Relaxed crystal structures

BeCN2 (Cmm2), relaxed in r2SCAN:
{"group": "Cmm2", "cell": {"a": 2.465, "b": 6.952, "c": 4.552}, "sites": [["Be", "2a", 0, 0, 0], ["C", "2b", 0, 0.5, 0.4817], ["N", "2a", 0, 0, 0.6424], ["N", "2b", 0, 0.5, 0.1986]]}
